Relaxed structures: amorphous In30Sn29Al24Ge17 oxide

A learned potential made each cell by melting and quenching, and DFT then relaxed it at 0 K.

A cell of the glass, with its volume free (Al9Ge6In11O64Sn11), relaxed in r2SCAN+rVV10:
101
Lattice="10.7082 0 0 0 10.7082 0 0 0 10.7082" pbc="T T T"
O 6.739 5.993 0.099
Ge 6.521 10.139 0.337
In 2.057 6.684 0.434
O 4.523 3.546 0.514
O 2.054 3.287 0.564
Al 9.835 0.719 0.67
Al 7.914 7.258 0.67
In 8.332 4.375 0.757
O 1.538 8.731 0.942
O 4.076 6.768 1.116
Sn 5.945 2.292 1.182
O 7.189 8.752 1.291
O 0.848 0.67 1.361
O 10.228 3.947 1.492
O 9.698 9.544 1.63
O 8.892 6.229 1.7
O 6.283 0.371 1.905
O 8.934 1.238 2.165
Sn 3.159 3.849 2.182
O 1.773 5.499 2.183
O 7.353 3.258 2.292
Ge 0.404 8.855 2.352
O 3.201 0.4 2.465
O 4.752 2.525 2.82
Ge 4.634 6.624 2.769
O 6.336 6.698 2.846
Sn 10.321 5.401 2.914
In 8.026 10.058 2.932
Ge 1.591 0.913 2.981
O 0.31 7.334 3.187
O 1.917 2.752 3.311
O 3.999 5.145 3.499
Ge 8.349 2.317 3.553
O 1.244 9.793 3.572
O 3.695 7.815 3.728
Sn 4.474 0.854 3.914
O 9.665 3.463 3.984
Al 7.352 7.043 4.186
O 8.341 8.488 4.196
O 0.396 1.18 4.406
O 8.74 5.945 4.455
In 2.139 6.552 4.521
O 5.415 9.943 4.504
O 8.103 0.741 4.561
O 0.702 5.086 4.646
O 7.338 3.135 4.911
Sn 0.732 3.082 5.022
O 2.803 0.744 5.098
O 4.758 2.116 5.574
O 6.282 7.363 5.578
Sn 4.455 8.518 5.568
Sn 1.181 10.237 5.649
O 0.999 7.975 5.725
In 9.647 7.811 5.761
In 8.644 4.438 5.964
O 9.958 9.937 5.975
Al 6.361 2.375 6.161
Al 8.345 0.01 6.312
O 2.323 3.402 6.29
O 3.392 6.851 6.273
Al 3.185 1.823 6.493
O 2.839 9.421 6.613
O 10.176 3.136 6.677
O 6.848 0.865 6.94
O 1.393 0.998 7.15
O 8.922 6.258 7.08
Al 6.646 7.942 7.231
O 8.032 9.038 7.23
O 7.038 3.452 7.444
O 5.246 9.018 7.38
O 1.133 5.805 7.6
Sn 2.084 7.726 7.674
Al 2.226 4.455 7.755
O 9.116 0.747 7.907
O 3.959 1.582 8.077
Sn 0.004 1.887 8.263
O 6.157 6.645 8.274
O 0.142 8.085 8.298
O 3.748 4.26 8.609
In 4.225 10.322 8.721
Sn 10.085 6.25 8.787
In 7.375 1.602 8.876
O 1.314 3.302 8.898
In 6.894 4.873 8.912
In 9.327 9.407 8.955
O 2.429 9.343 9.197
O 3.059 6.863 9.292
O 8.957 4.697 9.371
Sn 3.317 2.689 9.759
O 8.837 7.599 9.898
O 0.087 10.61 9.899
In 5.016 7.072 9.966
O 5.418 9.131 10.082
O 5.743 0.933 10.166
O 10.062 2.279 10.221
O 7.053 3.132 10.301
O 0.537 5.56 10.304
O 8.17 0.029 10.364
O 3.013 0.766 10.382
Ge 1.718 10.273 10.575
Al 0.449 3.749 10.672

A cell of the glass, with its volume free (Al9Ge6In11O62Sn10), relaxed in r2SCAN+rVV10:
98
Lattice="10.6928 0 0 0 10.6928 0 0 0 10.6928" pbc="T T T"
O 6.796 2.154 0.057
O 9.26 3.015 0.121
O 10.116 5.479 0.306
O 9.055 10.273 0.261
O 3.472 0.783 0.359
O 0.55 8.1 0.448
In 2.95 4.643 0.605
Sn 4.907 2.169 0.705
Al 7.786 9.022 0.781
O 7.151 4.993 0.873
O 0.75 0.662 1.119
O 6.503 7.625 1.223
Ge 0.173 6.641 1.314
O 3.178 8.78 1.344
In 5.228 9.302 1.434
Ge 9.79 0.356 1.668
Sn 8.011 3.188 1.695
O 4.379 5.832 1.792
O 1.773 6.019 1.798
Ge 6.105 6.066 1.835
In 2.449 0.042 2.115
O 3.653 3.034 2.132
O 7.206 9.79 2.34
O 6.157 2.826 2.371
O 8.938 1.624 2.474
O 4.538 0.242 2.635
O 0.477 3.741 2.925
O 10.239 7.052 2.911
O 9.691 9.803 2.914
In 2.979 7.242 3.003
O 8.417 4.369 3.383
O 4.588 8.509 3.531
O 6.44 6.199 3.58
O 1.671 8.921 3.64
Sn 4.874 2.927 3.848
O 1.992 0.926 3.978
Al 10.511 8.646 4.039
Al 7.973 9.868 3.981
In 10.313 5.274 4.072
Ge 4.951 10.252 4.25
Sn 1.328 2.763 4.348
Ge 7.381 5.141 4.69
O 8.763 8.425 4.729
O 5.391 1.251 4.778
O 3.556 6.272 4.793
O 3.267 3.34 4.933
O 6.37 9.46 4.966
Al 1.867 10.098 5.024
O 8.259 0.519 5.161
O 6.311 3.729 5.181
In 5.346 7.444 5.228
O 0.137 10.113 5.264
O 0.304 7.407 5.434
O 1.006 4.586 5.501
O 8.88 5.747 5.539
O 3.626 10.197 5.459
O 0.124 2.246 5.888
O 6.479 5.948 6.111
Sn 2.843 4.968 6.154
In 6.636 1.166 6.43
Sn 8.991 7.651 6.543
Sn 9.783 0.57 6.552
O 1.937 9.265 6.797
Ge 1.183 7.681 6.931
Al 6.049 4.431 7.078
O 4.674 7.964 7.183
O 5.47 2.725 7.436
O 2.426 6.566 7.372
O 8.308 1.635 7.519
Al 0.58 3 7.49
O 2.326 3.49 7.547
O 4.41 5.043 7.517
O 9.265 9.576 7.525
Sn 3.705 10.037 7.54
O 5.713 10.39 7.648
O 10.519 7.359 8.013
O 7.615 7.581 7.952
O 0.313 1.364 8.222
O 3.246 1.145 8.265
Al 3.886 2.838 8.256
O 7.258 4.544 8.41
Al 4.082 6.592 8.415
O 10.213 3.963 8.491
Sn 6.074 8.684 8.69
In 8.057 2.771 9.133
O 3.952 9.022 9.273
O 5.586 6.828 9.401
In 10.013 9.038 9.443
O 1.343 9.735 9.392
In 7.593 6.144 9.695
In 1.676 1.17 9.833
O 2.947 6.417 9.866
O 4.19 3.41 9.956
Al 10.598 3.998 10.198
Sn 2.381 8.285 10.298
O 6.452 9.657 10.4
O 1.481 3.316 10.492
O 8.631 7.781 10.483

A cell of the glass, with its volume free (Al9Ge6In11O64Sn11), relaxed in r2SCAN+rVV10:
101
Lattice="10.7554 0 0 0 10.7554 0 0 0 10.7554" pbc="T T T"
Sn 7.797 2.875 0.043
O 4.232 1.687 0.127
O 9.697 2.087 0.13
Al 1.065 7.262 0.125
O 4.117 9.797 0.233
In 2.036 10.231 0.318
In 4.069 7.798 0.647
O 7.541 6.378 0.734
In 9.59 5.585 0.753
Al 2.595 4.952 0.974
O 10.089 7.733 1.005
O 0.869 5.599 1.185
O 0.249 10.593 1.414
O 1.8 8.41 1.514
In 8.16 8.665 1.461
Sn 4.902 0.339 1.553
Ge 10.439 1.473 1.608
O 7.549 3.941 1.737
O 3.311 3.631 1.991
O 0.98 2.433 2.119
O 6.372 9.824 2.316
Al 6.936 5.759 2.359
O 3.117 0.216 2.525
O 5.921 1.646 2.579
O 5.192 5.437 2.604
O 2.657 6.01 2.579
O 9.09 1.697 2.712
O 4.495 8.003 2.671
Sn 0.214 8.936 2.666
O 9.878 4.965 2.773
O 7.235 7.481 2.935
Al 0.864 5.666 3.04
O 9.083 9.615 3.04
Al 2.19 3.016 3.203
In 5.155 3.395 3.348
Sn 8.702 3.559 3.528
Ge 3.998 6.497 3.639
In 7.581 0.44 3.691
O 0.297 7.224 3.735
Ge 5.961 8.491 3.677
O 7.397 5.034 3.941
O 1.328 4.296 4.134
O 3.437 2.311 4.289
O 0.764 10.103 4.377
Sn 2.773 0.225 4.519
O 7.279 2.446 4.491
O 5.439 7.085 4.763
O 3.375 9.106 4.833
O 6.238 9.839 4.861
O 1.076 1.726 5.117
O 2.938 6.512 5.063
O 9.587 3.25 5.33
O 5.161 4.249 5.379
O 8.925 0.593 5.504
Ge 10.667 0.427 5.568
Sn 6.664 5.582 5.738
In 10.372 7.302 5.652
O 8.26 6.841 5.764
Sn 0.68 3.671 5.987
Ge 2.998 7.918 6.167
O 3.674 0.606 6.282
Sn 7.95 2.338 6.44
In 4.103 2.734 6.429
O 6.069 1.584 6.601
O 1.335 8.219 6.627
O 0.024 5.538 6.697
Sn 5.415 10.387 6.749
O 2.37 3.852 6.988
O 9.497 8.62 6.969
O 7.795 4.311 7.053
O 0.431 0.267 7.239
Al 7.892 7.827 7.196
O 6.248 6.795 7.305
O 4.294 8.759 7.278
O 7.083 9.387 7.541
O 3.308 6.581 7.663
O 10.559 3.326 7.919
Al 4.812 7.277 8.145
Sn 9.435 5.097 8.205
In 0.234 9.126 8.24
O 8.342 1.575 8.292
O 3.974 2.384 8.525
In 1.997 5.296 8.559
O 8.345 6.819 8.697
O 5.636 0.186 8.785
In 10.461 1.474 8.915
Sn 7.683 10.504 9.171
O 0.234 6.146 9.419
Ge 5.387 1.797 9.472
O 9.651 10.303 9.486
O 6.271 3.302 9.612
O 5.371 7.161 9.806
O 1.446 8.669 9.776
O 1.584 1.173 9.918
Al 2.849 2.366 9.914
Al 7.129 7.13 9.949
O 8.855 4.397 9.992
O 2.361 3.989 10.195
O 7.38 8.856 10.341
O 2.79 6.435 10.634
O 6.962 0.997 10.752

A cell of the glass, with its volume free (Al9Ge7In11O66Sn11), relaxed in r2SCAN+rVV10:
104
Lattice="11.007 0 0 0 11.007 0 0 0 11.007" pbc="T T T"
O 10.846 5.384 0.065
Ge 4.691 0.743 0.282
O 6.581 0.733 0.369
O 1.205 7.575 0.428
Ge 10.047 2.255 0.539
O 9.711 8.932 0.501
Ge 10.46 7.144 0.657
Ge 10.524 10.437 0.747
In 1.51 4.115 1.025
O 5.658 6.086 0.997
Al 5.483 7.789 1.044
In 2.355 9.212 1.198
O 5.514 3.488 1.457
O 6.917 8.675 1.488
O 8.309 4.693 1.654
O 8.642 2.037 1.757
O 4.168 0.773 1.898
O 10.769 3.245 1.897
Al 7.321 0.914 2.039
O 4.127 8.258 2.025
O 2.914 3.144 2.168
O 10.862 0.018 2.315
O 10.311 7.06 2.416
Al 4.566 2.372 2.537
Sn 6.458 5.06 2.462
O 8.224 10.717 2.867
O 6.25 1.693 3.106
Sn 9.205 3.429 3.109
O 1.545 5.184 3.083
O 2.158 9.579 3.208
In 7.434 8.813 3.476
Ge 0.234 6.204 3.61
O 4.869 5.141 3.663
O 7.39 6.648 3.753
Al 9.806 10.907 3.788
Sn 3.836 8.939 3.957
Sn 2.532 3.628 4.088
O 7.477 4.025 4.064
O 10.008 5.002 4.237
O 4.193 2.565 4.274
O 9.425 1.82 4.414
O 9.205 9.212 4.45
O 5.67 9.527 4.475
O 1.167 2.432 4.711
O 0.723 7.301 4.829
In 6.177 2.392 4.996
O 0.048 10.661 5.126
O 3.84 7.204 5.179
Sn 8.331 5.638 5.267
Sn 4.937 5.507 5.551
Sn 10.588 8.716 5.73
O 3.093 4.633 5.85
O 3.563 9.711 5.932
In 1.424 0.921 6.06
O 5.464 1.007 6.23
Ge 9.389 2.165 6.195
Al 5.325 10.279 6.277
O 8.597 3.775 6.382
O 5.845 3.906 6.395
O 6.673 6.352 6.389
O 9.408 6.952 6.421
O 8.319 0.904 6.701
O 6.936 9.476 6.761
Sn 2.983 7.895 6.883
O 1.173 8.671 6.912
O 10.838 2.09 7.107
O 2.745 2.343 7.39
Al 6.646 7.842 7.375
Ge 2.831 4.268 7.637
O 9.851 9.561 7.558
Al 8.26 10.389 7.566
O 4.912 7.948 7.701
O 2.695 6.157 7.833
In 7.2 4.041 8.038
O 1.378 0.165 8.134
In 4.765 1.84 8.086
O 4.852 10.682 8.12
Al 9.374 6.874 8.233
O 4.37 4.073 8.524
O 1.325 4.225 8.593
O 7.88 7.761 8.597
O 9.027 5.205 8.657
Sn 0.656 9.42 8.75
In 1.062 2.138 8.825
O 6.79 2.121 8.782
O 10.859 7.501 9.042
O 2.556 8.499 8.995
Sn 4.388 9.215 9.264
O 7.847 10.562 9.287
In 1.518 6.197 9.644
O 6.714 4.786 9.904
Al 7.734 1.227 9.977
O 4.223 1.996 10.193
O 8.873 2.872 10.309
O 5.658 8.217 10.34
In 7.78 8.738 10.523
Sn 8.599 4.915 10.635
In 4.79 4.373 10.675
O 0.954 10.206 10.734
O 0.68 2.376 10.81
O 9.553 0.62 10.859
O 2.865 5.169 10.881
O 3.835 10.228 10.888
O 8.782 6.865 10.992

A cell of the glass, with its volume free (Al9Ge6In11O64Sn11), relaxed in r2SCAN+rVV10:
101
Lattice="10.715 0 0 0 10.715 0 0 0 10.715" pbc="T T T"
O 3.936 7.156 0.063
Ge 5.61 7.749 0.195
O 9.472 10.337 0.738
In 10.033 6.423 0.803
In 0.891 3.518 0.937
O 0.598 8.241 0.858
In 5.679 0.684 1.033
Al 2.64 1.092 1.037
O 2.412 10.02 1.021
In 6.795 4.514 1.095
Sn 8.627 1.489 1.231
O 2.861 4.449 1.165
O 9.594 3.186 1.524
O 6.103 6.863 1.589
O 8.587 7.722 1.687
O 6.88 2.526 1.912
O 1.72 2.134 2.207
O 7.1 10.359 2.176
O 4.009 1.04 2.314
Al 1.65 9.012 2.353
O 0.308 5.309 2.452
Sn 9.034 9.497 2.574
O 7.854 5.347 2.743
O 2.303 7.438 2.787
In 3.347 3.267 2.883
O 9.188 0.757 3.042
O 5.25 4.123 3.039
Ge 7.318 7.033 2.982
O 0.13 9.2 3.345
In 9.487 4.184 3.48
Ge 1.497 6.146 3.588
O 5.17 9.55 3.714
Al 6.383 2.924 3.835
O 2.392 10.126 3.769
Al 6.562 10.632 3.843
O 8.096 8.323 4.004
Al 3.913 0.446 4.122
O 2.708 4.955 4.128
O 5.635 1.349 4.172
O 5.958 7.017 4.221
O 8.147 2.78 4.261
O 3.089 2.072 4.718
In 4.771 5.391 4.782
O 0.263 6.699 4.752
O 0.016 1.206 4.917
Al 8.939 1.304 4.879
Ge 4.965 8.514 5.126
Sn 0.871 10.015 5.078
O 7.803 10.655 5.054
O 0.229 3.967 5.157
O 8.732 5.206 5.279
O 6.122 3.834 5.437
O 3.694 7.336 5.369
Sn 1.409 2.416 5.684
O 4.145 10.171 5.802
Ge 10.324 5.587 6.051
In 8.228 8.85 6.072
O 10.11 9.635 6.342
Sn 7.816 3.863 6.534
O 6.187 8.486 6.473
O 8.611 1.961 6.622
O 1.865 8.698 6.553
O 1.691 0.499 6.666
O 4.315 5.436 6.853
O 1.221 5.836 6.931
O 9.22 7.163 7.023
Al 3.009 9.977 7.114
Sn 2.979 6.896 7.277
O 1.173 2.792 7.649
O 6.894 5.457 7.632
O 9.627 4.777 7.705
In 0.146 8.267 7.778
O 4.013 2.773 7.964
O 3.994 8.627 8.116
O 7.864 9.9 8.107
O 6.872 3.031 8.241
O 5.656 0.509 8.324
Sn 5.207 4.352 8.294
Sn 7.86 1.233 8.442
Sn 5.966 9.223 8.392
In 1.101 4.621 8.592
O 2.944 0.139 8.723
Sn 0.822 1.08 8.701
Sn 8.351 6.243 8.753
Ge 4.226 1.365 8.907
O 1.751 7.396 8.863
O 3.136 5.149 9.021
O 9.679 1.529 9.233
O 0.556 9.843 9.218
O 6.566 7.508 9.395
O 9.578 7.717 9.608
In 2.618 8.774 10.112
O 5.328 4.744 10.322
O 7.316 1.184 10.434
O 1.536 1.812 10.407
O 0.394 5.052 10.395
Al 10.243 9.144 10.476
O 4.153 1.575 10.637
O 8.292 5.418 10.569
O 5.341 9.47 10.556
Al 3.66 5.37 10.678

A cell of the glass, with its volume free (Al9Ge7In11O64Sn10), relaxed in r2SCAN+rVV10:
101
Lattice="10.8307 0 0 0 10.8307 0 0 0 10.8307" pbc="T T T"
O 4.156 0.671 0.292
O 1.628 5.019 0.399
Sn 10.454 5.415 0.479
Sn 5.033 6.665 0.538
Al 7.35 0.831 0.663
Al 1.16 10.307 0.74
Sn 1.691 3.049 0.793
O 10.384 9.614 0.837
Al 4.967 2.182 0.919
O 6.691 10.004 0.894
O 4.031 8.401 1.019
O 10.552 3.503 1.28
O 8.916 1.094 1.367
Al 7.591 8.629 1.463
O 1.352 1.045 1.552
O 7.82 3.992 1.747
O 6.708 7.119 1.772
O 6.213 1.407 2.014
O 4.154 5.695 2.065
O 9.798 6.532 2.089
O 1.705 9.255 2.071
O 4.094 2.953 2.265
Sn 9.132 2.629 2.475
Al 3.444 9.094 2.636
In 0.006 8.228 2.692
In 7.973 5.789 2.921
O 8.746 9.149 2.924
O 3.396 0.136 3.099
O 1.377 5.553 3.128
O 1.66 2.858 3.208
Ge 1.911 1.068 3.262
Ge 3.025 6.142 3.291
O 5.092 9.136 3.351
In 5.449 0.436 3.615
Sn 4.934 3.733 3.834
O 2.815 7.796 3.811
O 9.569 3.97 3.92
O 6.523 4.887 4.128
O 9.003 1.204 4.204
Ge 8.557 10.291 4.311
Sn 0.708 4.201 4.444
O 0.998 0.374 4.536
O 3.96 5.41 4.64
O 5.982 2.25 4.687
O 8.173 6.863 4.807
O 0.106 7.699 4.789
O 6.921 10.317 4.825
In 5.399 8.845 5.334
O 3.562 3.082 5.448
O 4.55 0.013 5.804
Ge 9.418 7.657 5.752
O 9.231 9.48 5.793
O 0.257 3.017 5.948
O 1.745 5.458 5.87
In 1.879 7.689 5.943
In 8.938 2.45 5.999
In 6.811 5.544 6.083
Ge 3.306 4.614 6.343
O 3.646 8.548 6.44
In 1.063 1.172 6.477
In 5.104 1.85 6.542
O 8.464 4.351 6.599
O 6.055 7.426 6.608
O 4.986 4.856 7.051
O 1.61 10.013 7.079
Al 3.441 10.224 7.062
O 7.358 1.42 7.227
O 9.966 1.028 7.254
O 9.604 6.94 7.31
O 2.935 1.32 7.444
O 7.299 9.242 7.929
O 1.54 7.607 8.041
Sn 8.62 10.649 7.999
O 2.759 4.309 8.051
O 7.206 6.036 8.303
Ge 6.644 7.688 8.28
Sn 9.019 5.154 8.405
O 5.327 2.555 8.473
Al 1.119 9.225 8.559
O 4.231 10.404 8.671
O 10.166 9.421 8.843
Al 7.026 2.092 8.944
Sn 4.545 4.359 9.134
O 8.055 3.493 9.18
O 10.793 4.846 9.176
In 1.756 5.908 9.176
Sn 3.06 1.155 9.466
O 7.781 0.606 9.66
O 5.692 7.877 9.734
O 3.753 6.092 9.825
O 1.345 2.002 9.957
O 1.812 10.091 9.952
Ge 9.893 8.532 10.381
O 8.638 5.472 10.531
O 0.263 7.251 10.495
In 4.996 9.702 10.489
O 3.711 3.038 10.55
O 5.891 4.943 10.607
O 6.515 2.405 10.747
O 8.28 8.187 10.713
Al 7.457 4.109 10.804
